Relaxed structures from a DFT study of the ligand transfer O* + MoF6 → O-MoF5* + F*, which hands F to a top Al atom (originally bonded to 3 O) on bare α-Al2O3(0001)

They can include metastable forms and reference structures, such as a clean host or a free molecule. Learned potentials proposed many of the starting structures, and made any amorphous part.

A slab (Al56F6MoO84), relaxed in r2SCAN+rVV10 with the first 35 atoms held:
147
Lattice="12.5758 0 0 -6.2879 10.891 0 0 0 25" pbc="T T F"
Al 0.001 0 6
Al 8.085 1.556 6
Al 3.594 3.112 6
Al -0.897 4.668 6
Al 7.187 6.224 6
Al 2.696 7.78 6
Al -1.796 9.335 6
O 11.002 0.59 6.137
O 1.299 1.069 6.137
O 3.871 1.453 6.137
O 6.511 2.146 6.137
O 9.383 2.625 6.137
O -0.621 3.009 6.137
O 2.019 3.702 6.137
O 4.892 4.181 6.137
O 7.464 4.565 6.137
O -2.472 5.258 6.137
O 0.401 5.737 6.137
O 2.972 6.121 6.137
O 5.612 6.814 6.137
O -4.091 7.293 6.137
O -1.519 7.677 6.137
O 1.121 8.369 6.137
O 3.994 8.848 6.137
O 6.565 9.233 6.137
O -3.37 9.925 6.137
O -0.498 10.404 6.137
O 2.074 10.789 6.137
Al 5.391 1.038 7.002
Al 0.899 2.594 7.002
Al 8.984 4.149 7.002
Al 4.492 5.705 7.002
Al 0.001 7.261 7.002
Al -4.491 8.817 7.002
Al 3.594 10.373 7.002
Al 2.694 0.515 7.284
Al 10.786 2.075 7.282
Al 6.289 3.633 7.278
Al 1.795 5.189 7.28
Al -2.693 6.741 7.288
Al 5.391 8.301 7.281
Al 0.898 9.85 7.281
O 4.275 0.065 8.287
O 6.791 0.566 8.284
O 9.607 0.941 8.278
O -0.206 1.613 8.282
O 2.302 2.107 8.28
O 5.106 2.487 8.29
O 7.871 3.174 8.29
O 10.381 3.664 8.286
O 0.614 4.042 8.276
O 3.372 4.732 8.265
O 5.895 5.225 8.286
O 8.688 5.593 8.295
O -1.111 6.284 8.272
O 1.396 6.791 8.265
O 4.21 7.161 8.278
O 6.968 7.844 8.283
O -3.091 8.335 8.285
O -0.292 8.712 8.273
O 2.481 9.405 8.268
O 5.003 9.901 8.278
O -4.774 10.265 8.284
Al 8.104 1.549 9.145
Al 3.572 3.113 9.149
Al -0.893 4.669 9.166
Al 7.18 6.239 9.174
Al 2.684 7.791 9.161
Al -1.793 9.327 9.178
Al -6.276 10.887 9.183
Al 5.384 1.011 9.597
Al 0.896 2.586 9.594
Al 9.009 4.149 9.622
Al 4.459 5.747 9.592
Al 0 7.257 9.586
Al -4.483 8.809 9.598
Al 3.615 10.371 9.586
O 8.38 0.114 10.441
O 4.659 4.087 10.409
O -2.274 5.155 10.448
O 2.943 6.345 10.422
O 3.817 8.756 10.444
O 11.189 0.485 10.485
O 1.138 0.969 10.49
O 3.919 1.688 10.518
O 6.721 2.063 10.472
O 9.169 2.536 10.528
O -0.61 3.21 10.461
O 2.198 3.58 10.469
O 7.45 4.736 10.508
O 0.224 5.641 10.473
O 5.809 6.646 10.497
O 8.293 7.168 10.479
O -1.51 7.87 10.481
O 1.29 8.27 10.458
O 6.582 9.425 10.486
O -3.186 9.812 10.479
O -0.678 10.288 10.454
Al 6.188 3.646 11.143
Al 2.725 0.516 11.5
Al 10.795 2.089 11.502
Al 1.827 5.199 11.47
Al -2.708 6.707 11.469
Al 5.389 8.268 11.478
Al 0.898 9.847 11.45
Al 8.131 1.512 11.713
Al 3.584 3.147 11.75
Al -0.877 4.655 11.727
Al 2.704 7.78 11.724
Al 7.182 6.174 11.796
Al -1.796 9.322 11.755
Al -6.271 10.884 11.766
O 6.974 0.465 12.533
O 4.222 7.342 12.515
O 9.607 1.133 12.637
O -0.364 1.526 12.631
O 5.304 2.701 12.586
O -2.002 3.558 12.579
O 0.649 4.245 12.602
O 3.252 4.674 12.566
O 8.698 5.721 12.599
O -1.305 6.162 12.64
O 1.579 6.68 12.609
O 6.789 7.7 12.642
O -2.926 8.204 12.614
O -0.273 8.911 12.623
O 2.305 9.314 12.59
O 5.181 9.776 12.626
O -4.747 10.455 12.631
O -2.163 10.861 12.618
O 2.525 2.021 12.656
O 5.962 4.994 12.733
Al 0.932 2.596 12.828
Al -0.003 7.246 12.8
Al -4.5 8.789 12.816
Al 3.609 10.358 12.826
Al 5.432 0.945 13.073
O 7.759 3.129 13.124
Al 4.317 5.831 13.309
Al 9.346 4.362 13.436
Mo 6.363 3.593 14.218
F 5.8 1.529 14.657
F 4.635 3.681 14.828
F 6.838 5.208 14.931
F 4.265 6.12 14.939
F 9.472 4.387 15.076
F 7.185 3.06 15.755

A slab (Al56F6MoO84), relaxed in r2SCAN+rVV10 with the first 35 atoms held:
147
Lattice="12.5758 0 0 -6.2879 10.891 0 0 0 25" pbc="T T F"
Al 0.001 0 6
Al 8.085 1.556 6
Al 3.594 3.112 6
Al -0.897 4.668 6
Al 7.187 6.224 6
Al 2.696 7.78 6
Al -1.796 9.335 6
O 11.002 0.59 6.137
O 1.299 1.069 6.137
O 3.871 1.453 6.137
O 6.511 2.146 6.137
O 9.383 2.625 6.137
O -0.621 3.009 6.137
O 2.019 3.702 6.137
O 4.892 4.181 6.137
O 7.464 4.565 6.137
O -2.472 5.258 6.137
O 0.401 5.737 6.137
O 2.972 6.121 6.137
O 5.612 6.814 6.137
O -4.091 7.293 6.137
O -1.519 7.677 6.137
O 1.121 8.369 6.137
O 3.994 8.848 6.137
O 6.565 9.233 6.137
O -3.37 9.925 6.137
O -0.498 10.404 6.137
O 2.074 10.789 6.137
Al 5.391 1.038 7.002
Al 0.899 2.594 7.002
Al 8.984 4.149 7.002
Al 4.492 5.705 7.002
Al 0.001 7.261 7.002
Al -4.491 8.817 7.002
Al 3.594 10.373 7.002
Al 2.7 0.52 7.284
Al 10.778 2.074 7.278
Al 6.29 3.632 7.288
Al 1.801 5.188 7.281
Al -2.697 6.747 7.282
Al 5.389 8.295 7.28
Al 0.896 9.853 7.281
O 4.278 0.068 8.284
O 6.792 0.557 8.283
O 9.597 0.936 8.286
O -0.214 1.622 8.29
O 2.299 2.113 8.287
O 5.108 2.49 8.285
O 7.881 3.171 8.295
O 10.384 3.673 8.29
O 0.608 4.042 8.284
O 3.382 4.726 8.273
O 5.895 5.23 8.271
O 8.705 5.603 8.286
O -1.126 6.294 8.278
O 1.395 6.781 8.268
O 4.202 7.148 8.266
O 6.973 7.846 8.276
O -3.089 8.35 8.282
O -0.295 8.716 8.278
O 2.474 9.4 8.278
O 4.997 9.889 8.265
O -4.771 10.275 8.28
Al -0.901 4.687 9.145
Al -6.277 10.872 9.149
Al 8.076 1.543 9.174
Al 3.6 3.119 9.178
Al 7.184 6.227 9.166
Al 2.692 7.764 9.161
Al -1.797 9.347 9.183
Al 5.393 1.048 9.598
Al 0.926 2.601 9.597
Al 8.971 4.171 9.622
Al 4.496 5.707 9.586
Al -0.008 7.28 9.586
Al -4.482 8.818 9.594
Al 3.574 10.323 9.592
O 11.199 0.435 10.409
O 7.454 4.789 10.448
O 0.204 5.645 10.441
O 1.289 8.263 10.444
O 3.814 8.711 10.422
O 8.409 0.152 10.497
O 1.072 0.994 10.518
O 3.876 1.67 10.48
O 6.715 2.041 10.479
O 9.242 2.528 10.508
O -0.654 3.233 10.472
O 2.21 3.603 10.455
O 4.721 4.092 10.481
O -2.288 5.117 10.528
O 2.974 6.318 10.458
O 5.784 6.708 10.473
O 8.306 7.202 10.461
O -1.521 7.891 10.485
O 6.581 9.448 10.469
O -3.203 9.836 10.49
O -0.672 10.323 10.486
Al 10.818 1.98 11.143
Al 2.684 0.546 11.5
Al 6.327 3.636 11.468
Al 1.804 5.189 11.45
Al -2.714 6.748 11.502
Al 5.365 8.317 11.47
Al 0.926 9.867 11.479
Al -0.882 4.73 11.713
Al 7.188 6.248 11.727
Al 2.692 7.786 11.724
Al 6.263 10.865 11.749
Al 8.131 1.576 11.796
Al 3.606 3.119 11.756
Al -1.797 9.353 11.766
O 0.603 4.251 12.533
O 2.311 9.32 12.515
O 7.006 0.473 12.642
O -0.499 1.687 12.586
O 2.457 2.031 12.618
O 5.139 2.699 12.614
O 7.765 3.116 12.597
O 3.201 4.644 12.623
O 6.098 5.124 12.64
O 8.7 5.822 12.579
O -1.292 6.198 12.637
O 1.562 6.674 12.589
O 4.207 7.362 12.61
O 6.78 7.774 12.602
O -2.934 8.256 12.631
O -0.276 8.934 12.626
O 5.107 9.814 12.566
O -2.188 10.887 12.631
O 9.763 1.11 12.733
O -4.808 10.512 12.656
Al 5.42 1.043 12.816
Al 4.509 5.709 12.803
Al 0.006 7.281 12.826
Al -4.509 8.844 12.827
Al 0.958 2.676 13.073
O 10.478 3.599 13.123
Al 3.573 10.156 13.309
Al 8.617 4.356 13.436
Mo 10.775 2.158 14.217
F 0.268 2.703 14.657
F 11.564 0.618 14.829
F 9.14 1.76 14.932
F 3.35 9.968 14.939
F 8.52 4.452 15.075
F -1.752 3.14 15.752

A slab (Al56F6MoO84), relaxed in r2SCAN+rVV10 with the first 35 atoms held:
147
Lattice="12.5758 0 0 -6.2879 10.891 0 0 0 25" pbc="T T F"
Al 0.001 0 6
Al 8.085 1.556 6
Al 3.594 3.112 6
Al -0.897 4.668 6
Al 7.187 6.224 6
Al 2.696 7.78 6
Al -1.796 9.335 6
O 11.002 0.59 6.137
O 1.299 1.069 6.137
O 3.871 1.453 6.137
O 6.511 2.146 6.137
O 9.383 2.625 6.137
O -0.621 3.009 6.137
O 2.019 3.702 6.137
O 4.892 4.181 6.137
O 7.464 4.565 6.137
O -2.472 5.258 6.137
O 0.401 5.737 6.137
O 2.972 6.121 6.137
O 5.612 6.814 6.137
O -4.091 7.293 6.137
O -1.519 7.677 6.137
O 1.121 8.369 6.137
O 3.994 8.848 6.137
O 6.565 9.233 6.137
O -3.37 9.925 6.137
O -0.498 10.404 6.137
O 2.074 10.789 6.137
Al 5.391 1.038 7.002
Al 0.899 2.594 7.002
Al 8.984 4.149 7.002
Al 4.492 5.705 7.002
Al 0.001 7.261 7.002
Al -4.491 8.817 7.002
Al 3.594 10.373 7.002
Al 2.693 0.522 7.284
Al 10.779 2.075 7.288
Al 6.286 3.626 7.282
Al 1.8 5.185 7.281
Al -2.692 6.741 7.278
Al 5.388 8.301 7.281
Al 0.903 9.855 7.28
O 4.268 0.066 8.28
O 6.788 0.56 8.276
O 9.592 0.933 8.272
O -0.218 1.623 8.285
O 2.295 2.115 8.284
O 5.094 2.485 8.282
O 7.864 3.182 8.286
O 10.382 3.683 8.295
O 0.615 4.047 8.283
O 3.38 4.721 8.278
O 5.893 5.213 8.278
O 8.696 5.6 8.29
O -1.116 6.287 8.286
O 1.403 6.778 8.278
O 4.211 7.153 8.268
O 6.977 7.84 8.284
O -3.093 8.339 8.29
O -0.282 8.718 8.265
O 2.489 9.4 8.265
O 4.997 9.901 8.273
O -4.775 10.269 8.287
Al 7.172 6.211 9.146
Al -1.784 9.354 9.149
Al 12.568 0.002 9.177
Al 8.084 1.552 9.166
Al 3.585 3.105 9.183
Al -0.881 4.666 9.174
Al 2.711 7.784 9.161
Al 5.385 1.044 9.594
Al 0.889 2.591 9.598
Al 8.971 4.127 9.622
Al 4.48 5.687 9.586
Al 0.054 7.268 9.592
Al -4.51 8.835 9.597
Al 3.591 10.376 9.586
O 9.195 2.505 10.449
O 2.98 6.32 10.444
O 5.791 6.689 10.441
O -1.484 7.925 10.409
O 1.33 8.283 10.422
O 8.367 0.098 10.473
O 11.164 0.486 10.481
O 1.109 0.966 10.479
O 3.864 1.643 10.49
O 6.679 2.036 10.461
O -0.633 3.238 10.479
O 2.177 3.592 10.486
O 4.708 4.072 10.485
O 7.494 4.795 10.528
O -2.317 5.183 10.508
O 0.157 5.65 10.497
O 8.309 7.152 10.472
O 3.823 8.752 10.458
O 6.555 9.447 10.454
O -3.191 9.766 10.518
O -0.692 10.31 10.469
Al -2.63 6.822 11.144
Al 2.679 0.496 11.5
Al 10.756 2.104 11.469
Al 6.294 3.61 11.502
Al 1.772 5.203 11.478
Al 5.386 8.303 11.45
Al 0.896 9.822 11.47
Al 8.064 1.545 11.727
Al 7.127 6.206 11.713
Al 2.692 7.772 11.724
Al -1.76 9.327 11.75
Al 12.565 0.008 11.755
Al 3.58 3.102 11.766
Al -0.938 4.697 11.796
O 1.554 6.676 12.515
O 6.798 7.732 12.533
O 6.946 0.429 12.602
O 9.583 1.162 12.64
O -0.414 1.545 12.614
O 2.446 1.997 12.631
O 5.098 2.666 12.631
O 7.676 3.067 12.579
O 10.487 3.611 12.599
O 0.58 4.275 12.642
O 3.182 4.629 12.626
O 6.06 5.117 12.637
O 4.22 7.351 12.589
O -3.007 8.06 12.587
O -0.272 8.85 12.567
O 2.302 9.296 12.609
O 5.16 9.785 12.623
O -4.782 10.447 12.618
O -1.351 6.344 12.731
O -2.207 10.807 12.656
Al 5.376 1.008 12.827
Al 0.879 2.616 12.816
Al 4.472 5.699 12.826
Al 3.583 10.384 12.8
O 8.711 5.721 13.122
Al -4.592 8.828 13.073
Al 0.198 7.35 13.308
Al 8.986 3.73 13.436
Mo -2.765 6.697 14.217
F -4.271 8.218 14.657
F -1.825 8.149 14.829
F -1.603 5.479 14.931
F 0.472 7.25 14.938
F 8.946 3.611 15.076
F 8.938 6.252 15.754
